Relaxed structures from a DFT study of InMe3 adsorbed on Si(111), with one CH3 on each top Si atom

They can include metastable forms and reference structures, such as a clean host or a free molecule. Learned potentials proposed many of the starting structures, and made any amorphous part.

A slab (C12H45InSi54), relaxed in r2SCAN+rVV10 with the first 27 atoms held:
112
Lattice="11.531 0 0 -5.7655 9.9862 0 0 0 32" pbc="T T F"
H 1.919 1.111 5
H 5.762 1.111 5
H 9.606 1.111 5
H -0.003 4.44 5
H 3.841 4.44 5
H 7.684 4.44 5
H -1.925 7.769 5
H 1.919 7.769 5
H 5.762 7.769 5
Si 1.922 1.11 6.495
Si 5.766 1.11 6.495
Si 9.609 1.11 6.495
Si 0 4.438 6.495
Si 3.844 4.438 6.495
Si 7.687 4.438 6.495
Si -1.922 7.767 6.495
Si 1.922 7.767 6.495
Si 5.766 7.767 6.495
Si 0 0 7.28
Si 3.844 0 7.28
Si 7.687 0 7.28
Si -1.922 3.329 7.28
Si 1.922 3.329 7.28
Si 5.766 3.329 7.28
Si -3.844 6.657 7.28
Si 0 6.657 7.28
Si 3.844 6.657 7.28
Si 0 0 9.629
Si 3.844 -0.001 9.629
Si 7.686 0 9.629
Si -1.922 3.33 9.629
Si 1.921 3.329 9.629
Si 5.766 3.329 9.629
Si -3.844 6.658 9.629
Si -0.001 6.658 9.629
Si 3.843 6.658 9.629
Si 0 2.219 10.413
Si 3.844 2.219 10.413
Si 7.688 2.219 10.413
Si -1.922 5.548 10.416
Si 1.922 5.548 10.413
Si 5.766 5.548 10.413
Si -3.843 8.877 10.416
Si 0 8.876 10.416
Si 3.843 8.877 10.413
Si -0.001 2.218 12.762
Si 3.844 2.213 12.763
Si 7.688 2.218 12.762
Si -1.923 5.549 12.766
Si 1.917 5.55 12.763
Si 5.77 5.55 12.763
Si -3.842 8.876 12.766
Si -0.001 8.874 12.766
Si 3.843 8.877 12.762
Si 3.844 4.437 13.538
Si 1.92 1.109 13.556
Si 5.769 1.107 13.553
Si 9.61 1.108 13.556
Si -0.002 4.436 13.554
Si 7.689 4.435 13.556
Si -1.922 7.766 13.563
Si 1.923 7.768 13.556
Si 5.765 7.769 13.554
C 1.922 1.117 15.462
C 5.769 1.114 15.457
C 9.611 1.11 15.462
C 0.005 4.435 15.457
C 3.845 4.438 15.457
C 7.684 4.434 15.462
C -1.92 7.767 15.468
C 1.93 7.765 15.462
C 5.763 7.767 15.458
H 6.177 2.049 15.845
H 2.316 2.059 15.847
H 0.611 3.615 15.846
H 4.439 3.598 15.827
H 2.822 4.343 15.828
H 6.672 4.304 15.849
H 4.276 5.372 15.828
H 2.549 6.954 15.849
H 4.75 7.653 15.848
H 2.541 0.31 15.858
H 6.374 0.296 15.854
H 10.215 0.289 15.853
H 0.912 0.991 15.856
H 4.759 1.002 15.854
H 8.599 0.998 15.854
H 10.021 2.043 15.852
H 8.298 3.623 15.855
H -1.005 4.321 15.855
H 0.414 5.366 15.852
H 8.074 5.373 15.856
H 6.365 6.948 15.854
H -1.312 6.95 15.86
H -2.932 7.649 15.861
H 0.922 7.634 15.859
H -1.516 8.703 15.859
H 2.326 8.703 15.854
H 6.169 8.699 15.853
H 3.481 1.724 18.062
H 6.366 5.458 18.064
H 1.689 6.088 18.063
H 5.213 2.023 18.312
H 1.083 4.438 18.311
H 5.239 6.808 18.309
In 3.845 4.423 18.529
C 4.21 2.284 18.649
C 1.81 5.176 18.649
C 5.515 5.81 18.649
H 4.109 1.969 19.69
H 1.586 5.42 19.691
H 5.836 5.883 19.691

A slab (C12H45InSi54), relaxed in r2SCAN+rVV10 with the first 27 atoms held:
112
Lattice="11.531 0 0 -5.7655 9.9862 0 0 0 32" pbc="T T F"
H 1.919 1.111 5
H 5.762 1.111 5
H 9.606 1.111 5
H -0.003 4.44 5
H 3.841 4.44 5
H 7.684 4.44 5
H -1.925 7.769 5
H 1.919 7.769 5
H 5.762 7.769 5
Si 1.922 1.11 6.495
Si 5.766 1.11 6.495
Si 9.609 1.11 6.495
Si 0 4.438 6.495
Si 3.844 4.438 6.495
Si 7.687 4.438 6.495
Si -1.922 7.767 6.495
Si 1.922 7.767 6.495
Si 5.766 7.767 6.495
Si 0 0 7.28
Si 3.844 0 7.28
Si 7.687 0 7.28
Si -1.922 3.329 7.28
Si 1.922 3.329 7.28
Si 5.766 3.329 7.28
Si -3.844 6.657 7.28
Si 0 6.657 7.28
Si 3.844 6.657 7.28
Si -1.921 3.329 9.628
Si 1.922 3.328 9.629
Si 5.766 3.328 9.629
Si -3.843 6.657 9.629
Si 0 6.656 9.629
Si 3.844 6.657 9.629
Si -5.765 9.985 9.629
Si -1.921 9.984 9.629
Si 1.922 9.985 9.629
Si 0 2.217 10.413
Si 3.844 2.218 10.412
Si 7.689 2.217 10.412
Si -1.921 5.547 10.415
Si 1.923 5.546 10.414
Si 5.766 5.546 10.413
Si -3.843 8.875 10.416
Si 0.001 8.874 10.416
Si 3.845 8.876 10.414
Si 0 2.216 12.762
Si 3.845 2.211 12.762
Si 7.69 2.215 12.761
Si -1.921 5.547 12.765
Si 1.919 5.547 12.764
Si 5.771 5.547 12.763
Si -3.841 8.873 12.767
Si 0 8.872 12.766
Si 3.845 8.874 12.763
Si 3.846 4.434 13.538
Si 1.921 1.106 13.555
Si 5.77 1.105 13.552
Si 9.611 1.106 13.556
Si 0 4.434 13.555
Si 7.691 4.433 13.554
Si -1.92 7.764 13.563
Si 1.925 7.766 13.557
Si 5.767 7.765 13.556
C 1.923 1.113 15.46
C 5.771 1.109 15.456
C 9.613 1.107 15.462
C 0.007 4.433 15.459
C 3.851 4.428 15.457
C 7.686 4.429 15.458
C -1.918 7.764 15.468
C 1.934 7.761 15.462
C 5.765 7.76 15.46
H 6.18 2.042 15.847
H 2.315 2.054 15.848
H 0.61 3.61 15.847
H 4.445 3.584 15.819
H 2.829 4.334 15.832
H 6.674 4.296 15.845
H 4.284 5.359 15.833
H 2.554 6.948 15.846
H 2.542 0.305 15.855
H 6.375 0.29 15.851
H 10.216 0.286 15.852
H 0.913 0.984 15.854
H 4.761 0.996 15.852
H 8.6 0.995 15.854
H 10.023 2.04 15.852
H 8.302 3.618 15.851
H -1.004 4.321 15.856
H 0.418 5.362 15.854
H 8.074 5.368 15.856
H -1.308 6.948 15.859
H 6.368 6.939 15.853
H -2.929 7.644 15.861
H 0.926 7.628 15.861
H 4.753 7.645 15.851
H -1.516 8.7 15.86
H 2.331 8.698 15.855
H 6.173 8.691 15.857
H 3.462 1.641 18.055
H 6.475 5.264 18.102
H 1.807 6.061 18.07
H 5.201 1.883 18.326
H 1.151 4.428 18.303
H 5.387 6.657 18.283
In 3.909 4.328 18.531
C 4.202 2.177 18.649
C 1.897 5.142 18.65
C 5.622 5.66 18.655
H 4.078 1.867 19.69
H 1.675 5.384 19.692
H 5.919 5.751 19.703

A slab (C12H45InSi54), relaxed in r2SCAN+rVV10 with the first 27 atoms held:
112
Lattice="11.531 0 0 -5.7655 9.9862 0 0 0 32" pbc="T T F"
H 1.919 1.111 5
H 5.762 1.111 5
H 9.606 1.111 5
H -0.003 4.44 5
H 3.841 4.44 5
H 7.684 4.44 5
H -1.925 7.769 5
H 1.919 7.769 5
H 5.762 7.769 5
Si 1.922 1.11 6.495
Si 5.766 1.11 6.495
Si 9.609 1.11 6.495
Si 0 4.438 6.495
Si 3.844 4.438 6.495
Si 7.687 4.438 6.495
Si -1.922 7.767 6.495
Si 1.922 7.767 6.495
Si 5.766 7.767 6.495
Si 0 0 7.28
Si 3.844 0 7.28
Si 7.687 0 7.28
Si -1.922 3.329 7.28
Si 1.922 3.329 7.28
Si 5.766 3.329 7.28
Si -3.844 6.657 7.28
Si 0 6.657 7.28
Si 3.844 6.657 7.28
Si 0 0 9.629
Si 3.843 0 9.629
Si 7.687 0 9.629
Si -1.922 3.328 9.629
Si 1.922 3.328 9.629
Si 5.765 3.328 9.629
Si -3.844 6.658 9.629
Si -0.001 6.657 9.629
Si 3.844 6.657 9.629
Si 0.001 2.219 10.415
Si 3.844 2.218 10.415
Si 7.688 2.219 10.414
Si -1.922 5.547 10.414
Si 1.923 5.547 10.413
Si 5.767 5.547 10.413
Si -3.843 8.877 10.415
Si 0.001 8.876 10.413
Si 3.844 8.876 10.412
Si 0.003 2.22 12.766
Si 3.844 2.217 12.765
Si 7.689 2.22 12.764
Si -1.922 5.549 12.763
Si 1.923 5.543 12.762
Si 5.767 5.546 12.762
Si -3.844 8.879 12.765
Si -0.003 8.879 12.763
Si 3.849 8.879 12.762
Si 1.924 7.766 13.538
Si 1.923 1.109 13.562
Si 5.769 1.111 13.556
Si 9.611 1.112 13.555
Si -0.001 4.439 13.555
Si 3.848 4.436 13.554
Si 7.689 4.438 13.557
Si -1.923 7.766 13.555
Si 5.768 7.764 13.554
C 1.923 1.107 15.467
C 5.763 1.099 15.461
C 9.603 1.106 15.459
C 0.011 4.438 15.461
C 3.849 4.441 15.457
C 7.688 4.436 15.462
C -1.916 7.759 15.459
C 1.927 7.762 15.457
C 5.763 7.772 15.459
H 5.146 0.282 15.839
H 8.996 0.286 15.845
H 1.026 4.31 15.839
H 4.862 4.328 15.849
H 3.445 5.377 15.847
H 1.327 6.927 15.828
H -0.902 7.643 15.846
H 2.952 7.659 15.824
H 1.506 8.698 15.833
H 5.365 8.714 15.838
H 1.31 0.293 15.858
H 2.934 0.984 15.859
H 6.772 0.969 15.859
H 10.611 0.987 15.861
H 1.524 2.044 15.86
H 5.364 2.032 15.861
H 9.194 2.038 15.852
H -0.598 3.623 15.858
H 3.243 3.628 15.859
H 7.085 3.614 15.852
H 8.701 4.322 15.853
H -0.382 5.375 15.86
H 7.28 5.368 15.855
H -2.518 6.937 15.851
H 5.149 6.961 15.857
H 6.773 7.652 15.856
H -2.318 8.69 15.862
H 1.666 5.026 18.041
H 4.486 8.787 18.049
H -0.195 9.351 18.041
H 9.128 0.142 18.358
H 3.383 5.336 18.373
H -0.782 7.705 18.36
In 1.983 7.727 18.536
C 2.363 5.59 18.662
C -0.058 8.462 18.66
C 3.646 9.12 18.66
H 2.214 5.274 19.698
H -0.269 8.744 19.694
H 3.99 9.161 19.697

A slab (C12H45InSi54), relaxed in r2SCAN+rVV10 with the first 27 atoms held:
112
Lattice="11.531 0 0 -5.7655 9.9862 0 0 0 32" pbc="T T F"
H 1.919 1.111 5
H 5.762 1.111 5
H 9.606 1.111 5
H -0.003 4.44 5
H 3.841 4.44 5
H 7.684 4.44 5
H -1.925 7.769 5
H 1.919 7.769 5
H 5.762 7.769 5
Si 1.922 1.11 6.495
Si 5.766 1.11 6.495
Si 9.609 1.11 6.495
Si 0 4.438 6.495
Si 3.844 4.438 6.495
Si 7.687 4.438 6.495
Si -1.922 7.767 6.495
Si 1.922 7.767 6.495
Si 5.766 7.767 6.495
Si 0 0 7.28
Si 3.844 0 7.28
Si 7.687 0 7.28
Si -1.922 3.329 7.28
Si 1.922 3.329 7.28
Si 5.766 3.329 7.28
Si -3.844 6.657 7.28
Si 0 6.657 7.28
Si 3.844 6.657 7.28
Si 0 0 9.629
Si 3.843 0 9.629
Si 7.686 0 9.629
Si -1.922 3.329 9.629
Si 1.921 3.329 9.629
Si 5.766 3.329 9.629
Si -3.844 6.658 9.629
Si -0.001 6.658 9.629
Si 3.843 6.658 9.629
Si -0.001 2.219 10.414
Si 3.844 2.219 10.413
Si 7.688 2.219 10.414
Si -1.922 5.548 10.416
Si 1.922 5.548 10.413
Si 5.765 5.548 10.413
Si -3.844 8.876 10.415
Si 0 8.876 10.416
Si 3.844 8.877 10.414
Si -0.001 2.216 12.763
Si 3.843 2.213 12.763
Si 7.689 2.219 12.763
Si -1.922 5.549 12.766
Si 1.917 5.549 12.763
Si 5.769 5.549 12.763
Si -3.843 8.874 12.766
Si -0.002 8.876 12.766
Si 3.842 8.877 12.763
Si 3.844 4.437 13.539
Si 1.92 1.107 13.555
Si 5.769 1.109 13.555
Si 9.609 1.108 13.557
Si -0.001 4.434 13.555
Si 7.69 4.437 13.556
Si -1.922 7.766 13.562
Si 1.921 7.768 13.556
Si 5.763 7.768 13.555
C 1.921 1.117 15.459
C 5.759 1.11 15.459
C 9.611 1.11 15.462
C 0.005 4.445 15.46
C 3.844 4.438 15.458
C 7.683 4.433 15.459
C -1.92 7.767 15.468
C 1.931 7.765 15.46
C 5.771 7.76 15.459
H 4.744 0.984 15.84
H 2.327 2.053 15.845
H 4.443 3.602 15.828
H 2.821 4.338 15.829
H 6.67 4.315 15.847
H 0.406 5.387 15.838
H 4.269 5.374 15.829
H 2.54 6.947 15.846
H 6.388 6.944 15.839
H 2.529 0.304 15.861
H 6.368 0.295 15.857
H 10.216 0.29 15.854
H 0.909 1.004 15.853
H 8.599 0.998 15.854
H 6.153 2.047 15.857
H 10.02 2.044 15.852
H 0.619 3.635 15.858
H 8.288 3.614 15.853
H -1.004 4.327 15.858
H 8.083 5.366 15.861
H -1.308 6.954 15.86
H -2.931 7.644 15.861
H 0.924 7.645 15.863
H 4.762 7.633 15.859
H -1.521 8.705 15.858
H 2.339 8.699 15.851
H 6.172 8.695 15.856
H 4.304 1.742 18.064
H 1.278 5.357 18.073
H 5.927 6.165 18.058
H 2.565 1.967 18.347
H 6.602 4.549 18.35
H 2.345 6.753 18.337
In 3.837 4.424 18.539
C 3.562 2.271 18.664
C 5.839 5.262 18.662
C 2.112 5.739 18.664
H 3.697 1.962 19.703
H 6.038 5.537 19.701
H 1.784 5.787 19.706
